Relaxed structures: amorphous Ge30Ga25Te45

A learned potential made each cell by melting and quenching, and DFT then relaxed it at 0 K.

A cell of the glass, with its volume free (Ga24Ge29Te44), relaxed in r2SCAN+rVV10:
97
Lattice="14.2236 0 0 0 14.2236 0 0 0 14.2236" pbc="T T T"
Te 1.052 9.067 0.146
Ge 11.207 10.075 0.055
Te 5.077 3.602 0.41
Ge 8.853 11 0.401
Ga 6.744 1.594 0.675
Ge 13.561 7.148 0.94
Te 11.836 2.073 1.158
Te 7.868 7.433 1.19
Ge 6.764 9.817 1.29
Te 0.753 0.252 1.859
Te 4.991 0.12 2.344
Te 3.972 6.921 2.339
Te 9.08 12.983 2.266
Ge 12.344 13.529 2.28
Te 12.208 10.357 2.547
Te 7.729 2.489 2.903
Ga 5.25 4.471 2.927
Ga 10.235 3.025 3.005
Te 2.379 10.726 3.096
Ga 2.679 13.263 3.192
Te 10.551 5.69 3.396
Ge 14.062 6.987 3.42
Ge 6.202 10.498 3.64
Ga 8.151 6.903 3.747
Ga 6.727 12.907 3.673
Te 3.326 2.865 3.892
Ga 10.088 11.087 3.88
Te 13.9 4.353 3.973
Ge 2.178 6.91 4.247
Ge 6.407 5.555 4.806
Te 8.235 9.385 4.873
Ge 4.12 10.204 4.938
Ge 12.729 14.046 4.952
Te 10.991 1.959 5.31
Ge 1.964 4.673 5.368
Ga 13.101 8.081 5.412
Te 7.068 0.44 5.77
Ge 11.776 4.615 5.767
Te 14.043 10.533 5.849
Ga 4.588 1.606 5.883
Te 2.633 13.915 5.886
Te 10.563 12.594 6.001
Ge 3.059 8.291 6.087
Te 7.943 4.038 6.273
Ga 5.047 6.954 6.306
Te 10.741 8.226 6.487
Ge 4.291 12.025 6.663
Ga 11.773 10.535 7.181
Te 13.949 6.758 7.622
Ga 6.256 13.095 7.699
Ga 1.492 4.638 7.873
Ge 1.318 8.983 7.874
Te 4.113 2.931 8.094
Te 13.769 2.691 8.327
Ga 6.344 4.321 8.289
Te 6.529 6.991 8.403
Te 7.745 11.091 8.508
Te 3.402 10.999 8.906
Te 10.653 5.092 9.045
Te 0.046 12.761 9.04
Te 9.868 0.553 9.316
Te 11.187 10.408 9.854
Te 5.624 0.098 10.039
Ge 2.527 13.6 10.109
Ge 1.729 5.504 10.203
Ge 5.738 10.446 10.179
Ge 13.641 0.768 10.395
Ge 12.417 3.776 10.387
Ga 9.419 12.323 10.373
Te 2.341 8.042 10.507
Te 7.105 3.866 10.764
Ga 5.891 8.042 10.823
Ga 7.841 1.356 10.874
Ga 9.179 5.528 11.128
Ge 13.389 11.262 11.121
Ga 11.428 1.663 11.213
Te 3.689 4.38 11.45
Ga 13.951 5.284 11.63
Te 8.44 8.007 11.599
Te 12.347 7.396 11.702
Ga 0.203 9.007 11.824
Ge 5.96 12.256 11.835
Te 1.418 1.597 11.924
Te 2.242 11.971 12.306
Ge 4.719 6.585 12.466
Ge 8.306 12.399 12.609
Te 12.462 12.926 13.012
Ge 8.159 0.579 13.168
Ge 10.194 1.921 13.339
Ga 0.699 13.788 13.49
Ga 6.74 5.562 13.649
Te 9.483 4.591 13.652
Te 4.88 9.705 13.743
Ge 4.445 12.386 13.823
Ga 2.789 6.935 14.094
Te 0.739 5.06 14.152
Ge 11.227 7.44 14.198

A cell of the glass, with its volume free (Ga26Ge31Te46), relaxed in r2SCAN+rVV10:
103
Lattice="14.5532 0 0 0 14.5532 0 0 0 14.5532" pbc="T T T"
Ge 10.103 2.92 0.156
Ge 3.544 3.265 0.253
Ga 3.561 12.277 0.288
Te 5.661 7.408 0.369
Ge 11.396 13.923 0.419
Ge 7.738 12.816 0.455
Te 12.431 1.77 0.643
Ge 10.901 7.161 0.645
Te 1.019 3.186 0.86
Te 2.575 10.037 1.195
Te 8.802 10.563 1.316
Te 6.982 3.868 1.433
Ge 0.732 0.318 1.579
Te 13.176 8.117 1.583
Ge 3.253 14.244 1.768
Te 14.376 12.048 2.024
Ge 8.898 2.13 2.189
Ge 4.7 3.116 2.431
Te 8.936 7.178 2.402
Ge 8.106 14.284 2.421
Te 2.444 6.759 2.605
Ge 4.472 8.634 2.742
Te 10.717 13.548 2.93
Ge 9.48 4.394 3.231
Ga 4.897 0.812 3.341
Te 12.315 4.752 3.634
Ga 12.299 11.489 3.649
Ge 11.986 1.994 3.768
Ge 12.17 9.012 3.811
Ga 3.883 4.913 3.888
Te 0.149 1.33 4.113
Te 5.491 12.167 4.247
Ga 9.967 8.228 4.585
Ge 6.913 14.476 4.554
Te 6.104 6.175 4.773
Ga 1.587 7.259 5.088
Te 1.454 11.984 5.229
Ge 6.515 9.921 5.419
Ga 8.227 4.52 5.462
Te 9.103 10.505 5.537
Te 1.969 4.702 5.755
Te 3.726 1.046 5.903
Te 13.758 8.354 5.938
Ga 14.416 13.996 5.886
Te 3.398 8.909 5.958
Ga 3.777 12.983 6.109
Ga 11.723 4.713 6.188
Te 12.297 12.452 6.2
Te 11.061 2.118 6.64
Te 9.779 6.487 6.608
Ge 4.726 6.838 6.94
Ga 14.288 10.815 6.941
Te 6.835 3.524 7.684
Ga 5.696 1.046 7.816
Ga 5.96 10.605 7.769
Te 13.677 5.025 7.873
Te 7.828 14.04 8.083
Ga 13.163 2.517 8.223
Ge 3.364 5.012 8.172
Te 0.474 0.55 8.271
Te 3.666 11.914 8.514
Te 6.296 8.06 8.712
Te 10.731 9.604 8.928
Te 1.894 7.226 9.022
Ge 7.173 11.885 9.469
Te 0.188 10.99 9.591
Ge 8.473 3.026 9.759
Te 11.279 13.666 9.77
Te 4.188 1.548 9.879
Te 9.271 5.56 10.105
Ga 4.177 7.819 10.322
Ga 13.954 13.588 10.286
Ge 9.143 10.858 10.509
Ga 10.324 1.473 10.586
Ga 3.881 13.641 10.622
Ga 12.66 9.692 10.687
Te 12.587 2.713 10.861
Te 5.031 5.496 11.118
Ga 0.782 6.143 11.166
Te 1.438 3.531 11.264
Ga 11.408 5.051 11.632
Te 12.99 7.22 11.683
Te 3.859 9.961 11.711
Te 6.349 13.179 11.65
Ge 10.449 12.341 11.916
Te 7.12 2.821 12.126
Te 8.485 8.776 12.12
Ge 7.99 5.548 12.583
Ge 0.187 14.093 12.677
Ge 9.32 1.58 12.815
Ga 3.292 4.706 12.835
Ge 12.134 10.824 12.849
Ge 2.552 13.348 12.76
Ga 0.055 2.026 13.167
Ge 9.377 13.831 13.543
Te 1.696 6.668 13.593
Ga 10.282 5.191 13.786
Ga 3.524 8.527 13.817
Ge 5.789 11.775 13.86
Te 4.132 0.812 13.998
Ge 10.39 9.367 14.009
Ga 6.896 9.608 14.114
Ge 13.313 12.559 14.203

A cell of the glass, with its volume free (Ga24Ge29Te44), relaxed in r2SCAN+rVV10:
97
Lattice="14.3328 0 0 0 14.3328 0 0 0 14.3328" pbc="T T T"
Ge 5.528 3.664 0.035
Ga 12.741 1.663 0.239
Ga 6.952 10.882 0.339
Ge 9.998 5.108 0.394
Te 13.167 13.36 0.646
Ga 13.337 8.045 0.893
Te 5.019 12.678 0.851
Ge 8.291 6.758 1.104
Te 11.352 9.782 1.202
Ge 2.505 11.793 1.275
Ge 1.343 14.077 1.613
Te 4.129 1.696 1.8
Ge 6.699 4.974 1.871
Ga 2.231 3.43 1.965
Te 2.926 6.026 2.067
Ge 9.261 0.185 2.29
Te 11.553 1.86 2.589
Ge 10.58 4.298 2.608
Ga 9.43 8.367 2.613
Te 7.148 9.878 2.731
Te 2.997 9.782 2.879
Ge 13.438 7.409 3.253
Ge 8.288 4.079 3.48
Ga 5.072 5.501 3.662
Te 0.562 3.436 4.039
Ge 1.067 6.111 3.951
Ge 7.266 12.356 3.995
Ge 11.646 5.954 4.124
Te 10.299 12.654 4.072
Ga 5.205 1.545 4.18
Te 7.865 1.592 4.351
Te 0.212 13.918 4.402
Te 4.246 13.484 4.458
Te 13.234 9.545 4.776
Ge 10.052 7.706 4.95
Ga 1.468 9.73 4.983
Ge 8.342 5.911 5.175
Ga 12.098 14.048 5.417
Te 4.573 3.651 5.596
Te 5.999 7.178 5.571
Ga 12.565 4.679 6.037
Te 11.287 2.205 6.093
Te 2.137 7.281 6.055
Ga 2.045 3.178 6.347
Te 6.93 11.115 6.362
Ge 4.697 12.387 6.767
Ga 0.836 13.467 6.876
Te 2.261 11.195 7.143
Ga 8.65 14.061 7.203
Te 8.741 4.405 7.263
Ge 0.259 4.399 7.501
Te 2.362 0.98 7.875
Te 11.761 6.687 7.858
Ga 0.081 6.781 7.935
Te 12.682 13.228 7.922
Te 6.184 1.342 7.973
Ga 5.528 6.424 8.188
Ga 11.92 1.469 8.535
Te 4.656 8.828 8.979
Ge 5.049 13.523 8.952
Te 3.476 5.065 9.104
Ge 7.777 5.906 9.137
Te 8.84 8.448 9.407
Te 0.711 8.799 9.486
Te 13.648 3.243 9.662
Te 9.784 0.612 9.841
Te 7.299 12.174 9.847
Ge 11.387 4.861 9.862
Ga 2.846 7.308 10.312
Ge 7.381 1.79 10.374
Ga 6.693 9.68 10.406
Ga 2.994 13.953 10.447
Ge 8.14 4.174 10.919
Te 0.403 0.028 11.224
Te 12.25 10.934 11.389
Ge 11.842 6.694 11.549
Te 3.461 11.456 11.524
Ge 13.497 8.566 11.586
Ga 9.738 7.961 11.888
Ge 7.544 13.979 12.046
Te 4.01 1.458 12.129
Te 6.096 5.36 12.176
Te 11.502 2.033 12.39
Ga 5.193 13.379 12.65
Ga 14.092 12.292 12.727
Te 2.384 6.784 12.812
Te 5.977 9.148 12.92
Ga 9.403 3.488 12.995
Ge 7.762 7.19 13.11
Ga 10.302 10.019 13.094
Ge 1.7 10.955 13.415
Ge 1.814 0.709 13.479
Ge 0.742 8.679 13.502
Te 9.018 12.252 13.845
Te 12.453 5.804 13.995
Te 0.709 3.063 14.122
Te 7.611 1.949 14.189

A cell of the glass, with its volume free (Ga26Ge31Te46), relaxed in r2SCAN+rVV10:
103
Lattice="14.5931 0 0 0 14.5931 0 0 0 14.5931" pbc="T T T"
Ga 0.716 5.449 0.132
Te 6.639 11.783 0.121
Ge 3.993 12.476 0.189
Te 9.257 4.185 0.315
Ga 14.547 1.299 0.578
Te 11.526 13.147 0.57
Ge 7.128 0.5 0.689
Ge 10.19 1.472 0.684
Te 1.817 3.214 0.955
Te 4.382 0.428 1.139
Ge 7.007 3.017 1.101
Ge 12.993 8.458 1.077
Te 6.321 7.73 1.433
Ga 10.531 8.477 1.476
Te 13.131 5.808 1.647
Ga 6.99 10.157 2.167
Ge 3.734 11.944 2.645
Ga 13.201 12.578 2.58
Ga 9.893 12.954 2.599
Ge 14.366 0.122 2.758
Te 3.671 6.127 3.02
Te 14.037 10.042 2.992
Te 9.45 10.344 3.027
Te 11.009 2.683 3.09
Ga 1.898 4.336 3.315
Ga 7.684 6.319 3.304
Te 7.79 14.402 3.266
Te 10.222 6.686 3.374
Ge 2.217 10.139 3.536
Te 6.803 3.805 3.608
Ga 12.388 0.718 4.081
Ge 14.337 5.172 4.058
Te 5.501 10.736 4.177
Ga 8.82 2.094 4.454
Ga 3.252 13.482 4.482
Ge 1.311 0.283 4.632
Ge 2.834 7.971 4.647
Te 11.477 12.916 4.712
Te 2.107 2.717 5.391
Te 0.321 7.388 5.484
Te 6.899 7.497 5.567
Te 5.02 0.327 5.699
Te 2.014 11.507 5.913
Ga 14.159 3.523 5.973
Te 10.232 4.812 6.628
Ga 4.394 7.763 6.573
Te 12.704 1.476 6.657
Ge 9.174 2.208 6.972
Ge 0.401 14.553 7.045
Te 6.631 3.28 7.144
Te 7.477 12.044 7.199
Ga 7.765 5.666 7.274
Te 13.402 10.679 7.299
Te 9.689 9.049 7.398
Te 3.651 5.419 7.474
Ge 5.228 13.322 7.705
Ga 1.305 6.391 7.792
Ga 3.676 11.412 8.035
Ge 4.924 9.306 8.392
Te 14.297 4.434 8.453
Te 2.078 1.241 8.638
Ge 14.173 12.776 8.634
Te 10.493 13.269 8.717
Ga 11.731 5.11 8.769
Ga 7.45 9.37 8.81
Ga 11.293 10.519 8.814
Ga 6.632 2.413 9.621
Ge 6.296 14.544 9.596
Te 7.524 6.611 9.676
Te 1.226 8.231 9.69
Ge 8.084 12.798 9.719
Te 1.736 11.843 9.912
Te 11.385 2.947 10.313
Te 11.628 7.297 10.282
Ge 3.879 8.122 10.324
Ge 12.446 13.287 10.492
Te 4.355 3.383 10.612
Ga 5.06 5.933 10.696
Ga 2.426 14.239 10.702
Ge 7.886 10.602 10.925
Ge 8.763 2.646 10.964
Ga 12.169 10.867 11.162
Ga 14.066 7.183 11.512
Te 4.853 14.153 11.789
Ga 11.951 0.53 12.071
Te 0.087 4.689 12.167
Te 3.77 10.015 12.178
Te 9.168 0.434 12.309
Ge 8.581 4.643 12.396
Ge 10.615 6.1 12.462
Te 0.946 0.744 12.621
Ge 12.167 4.051 12.737
Ge 6.421 5.768 12.734
Ga 6.31 10.058 12.7
Te 9.929 10.532 12.685
Te 14.181 10.987 12.921
Ge 3.724 1.878 13.164
Ge 7.265 7.915 13.573
Ge 14.347 8.518 13.561
Ge 9.719 8.082 13.779
Ge 12.366 1.89 14.105
Te 2.076 7.618 14.355
Te 5.117 4.386 14.523

A cell of the glass, with its volume free (Ga24Ge29Te44), relaxed in r2SCAN+rVV10:
97
Lattice="14.2479 0 0 0 14.2479 0 0 0 14.2479" pbc="T T T"
Ga 9.132 5.081 0.002
Ga 3.794 10.663 0.123
Te 2.664 2.46 0.507
Ga 6.451 1.45 0.843
Te 13.5 9.301 1.133
Te 6.809 4.812 1.206
Ge 6.702 7.772 1.34
Te 6.249 11.251 1.3
Te 10.153 10.688 1.52
Ge 4.23 6.766 1.599
Te 1.421 5.383 1.768
Te 10.742 6.077 1.847
Te 8.962 0.672 1.858
Te 3.232 9.218 2.345
Te 12.874 13.449 2.375
Ga 0.985 7.87 2.503
Ga 8.425 12.395 2.475
Ga 1.316 13.348 2.533
Te 12.469 3.227 2.732
Te 5.086 0.118 2.831
Ga 2.591 1.149 2.793
Ge 8.79 7.647 2.807
Ge 12.49 9.399 3.708
Ge 9.543 2.49 3.935
Ga 5.734 2.395 4.042
Ga 13.166 1.116 4.192
Ga 0.045 4.69 4.379
Ge 12.763 11.754 4.445
Ge 1.882 2.768 4.525
Te 8.175 5.62 4.536
Te 3.81 6.147 4.507
Ge 10.294 8.644 4.491
Te 1.19 11.452 4.536
Te 14.026 7.485 4.789
Te 6.252 9.297 4.865
Ge 4.031 3.661 5.248
Te 8.399 12.504 5.152
Ga 6.079 6.794 5.622
Ga 8.662 9.959 5.701
Te 11.081 1.143 5.805
Ga 10.442 6.572 5.814
Ga 10.943 12.796 5.909
Te 7.485 2.178 5.979
Te 0.815 1.03 6.285
Te 12.076 4.593 6.346
Ga 2.08 12.936 6.537
Te 4.758 12.828 6.62
Te 2.672 8.834 6.873
Ga 4.847 10.165 6.922
Ge 5.426 3.359 7.395
Te 12.937 10.044 7.36
Te 5.921 6.002 8.097
Ge 8.733 9.482 8.109
Te 1.75 5.13 8.153
Ge 11.369 12.007 8.202
Ga 13.349 5.838 8.387
Te 9.8 7.067 8.375
Ga 3.48 7.147 8.717
Te 1.74 11.725 8.918
Te 7.871 0.255 8.977
Ge 12.393 8.042 9.134
Te 6.28 9.52 9.073
Ga 4.121 12.944 9.242
Te 12.277 0.003 9.386
Te 3.704 1.311 9.415
Ge 9.833 10.908 9.731
Te 12.852 4.03 10.302
Ge 8.088 12.466 10.512
Ga 6.101 1.357 10.594
Ge 1.24 3.941 10.598
Ga 0.336 13.269 10.559
Ge 5.694 11.764 10.845
Ge 9.621 4.244 10.867
Ga 3.55 8.101 11.01
Ge 1.431 1.236 11.144
Te 6.874 3.778 11.196
Te 0.831 8.395 11.408
Ge 11.632 7.525 11.706
Ge 10.994 9.933 11.676
Ga 11.777 13.702 11.993
Ge 1.341 5.925 12.142
Te 9.023 6.686 12.135
Te 13.101 11.44 12.236
Ge 4.901 9.857 12.298
Te 5.492 14.06 12.744
Te 9.173 13.311 12.814
Te 3.889 6.199 12.881
Ge 2.883 0.438 13.085
Te 13.583 0.926 13.335
Te 10.214 2.92 13.269
Ge 9.282 10.644 13.319
Ge 5.415 3.341 13.583
Ge 7.043 9.446 13.683
Ge 13.989 5.416 13.998
Ga 12.738 3.272 14.173
Ge 12.291 7.232 14.179
Te 1.865 12.459 14.242

A cell of the glass, with its volume free (Ga26Ge31Te46), relaxed in r2SCAN+rVV10:
103
Lattice="14.4837 0 0 0 14.4837 0 0 0 14.4837" pbc="T T T"
Ge 9.509 8.283 0.051
Ga 12.852 3.238 0.231
Ge 3.925 13.461 0.205
Ge 12.601 0.728 0.376
Te 6.406 4.83 0.504
Te 0.466 7.803 0.496
Ge 3.789 4.549 0.938
Ge 2.231 0.614 0.987
Ge 7.412 7.494 1.336
Ge 5.439 12.02 1.581
Te 9.227 12.769 1.864
Ge 11.089 8.336 2.077
Te 1.12 11.382 2.186
Ge 13.28 7.012 2.393
Ga 10.501 4.351 2.531
Ga 3.682 10.534 2.537
Te 13.218 4.324 2.678
Te 3.423 7.841 2.684
Ge 6.499 14.215 2.693
Te 13.127 0.067 2.879
Ge 1.364 13.947 3.145
Te 9.424 6.6 3.244
Te 7.19 9.537 3.343
Ge 4.511 3.884 3.367
Te 9.388 2.22 3.456
Ga 11.202 12.667 3.579
Te 4.225 1.108 3.971
Ge 11.245 10.133 3.973
Ga 5.522 7.814 4.413
Ge 14.11 7.216 4.723
Ga 2.07 7.097 4.816
Te 6.518 5.411 4.927
Te 13.76 9.853 4.909
Te 2.359 4.423 4.965
Te 3.811 11.592 5.092
Te 7.272 13.619 5.452
Ga 10.419 2.052 5.821
Te 10.741 13.808 6.015
Ga 10.2 9.217 6.115
Te 0.883 0.074 6.314
Te 12.824 3.164 6.265
Ga 12.706 5.87 6.254
Ga 5.413 0.759 6.35
Ga 4.354 5.361 6.473
Te 3.845 7.991 6.623
Te 7.587 9.505 6.711
Te 10.302 6.62 6.802
Ge 5.961 11.77 6.856
Ga 2.292 12.486 7.044
Ga 13.132 13.518 7.06
Ge 13.378 11.083 7.228
Ge 6.29 2.26 8.119
Te 8.965 2.406 8.127
Te 11.189 10.37 8.334
Te 14.165 6.223 8.43
Te 4.091 13.872 8.436
Te 1.123 10.509 8.495
Te 1.663 3.171 8.631
Ge 5.141 4.425 8.558
Te 7.059 6.215 8.777
Ga 13.53 3.69 8.862
Te 8.407 12.759 9.107
Ga 7.571 10.189 9.275
Te 12.513 0.061 9.424
Ge 11.922 7.438 9.366
Ga 2.172 0.857 9.664
Ga 8.87 4.551 9.812
Te 4.986 10.383 10.028
Ga 3.524 4.365 10.416
Ga 6.195 1.397 10.458
Ge 0.386 13.911 10.618
Ge 10.674 12.67 10.667
Te 11.892 3.208 10.809
Ge 10.822 5.651 10.823
Ga 0.012 11.469 10.849
Te 8.766 8.76 11.179
Ge 7.112 13.714 11.224
Te 2.593 6.682 11.348
Te 13.782 8.284 11.327
Ge 6.846 6.861 11.358
Ge 12.205 10.507 11.467
Te 3.763 1.966 11.633
Ga 4.849 8.185 11.554
Te 7.786 3.082 11.765
Ge 5.543 12.006 12.102
Ge 3.313 13.088 12.286
Ge 5.873 4.794 12.395
Te 9.471 14.479 12.396
Te 1.993 10.672 12.523
Te 0.102 4.257 12.986
Ge 10.764 6.395 13.271
Ga 13.232 6.634 13.282
Ge 9.014 10.478 13.304
Te 0.362 14.481 13.491
Ga 2.161 5.793 13.973
Te 5.084 8.666 14.124
Ge 6.558 10.839 14.07
Te 12.351 11.143 14.169
Ga 0.394 11.867 14.209
Te 5.996 0.769 14.432
Ga 3.801 2.3 14.436
Te 10.297 4.002 14.379
Ga 10.851 13.427 14.418
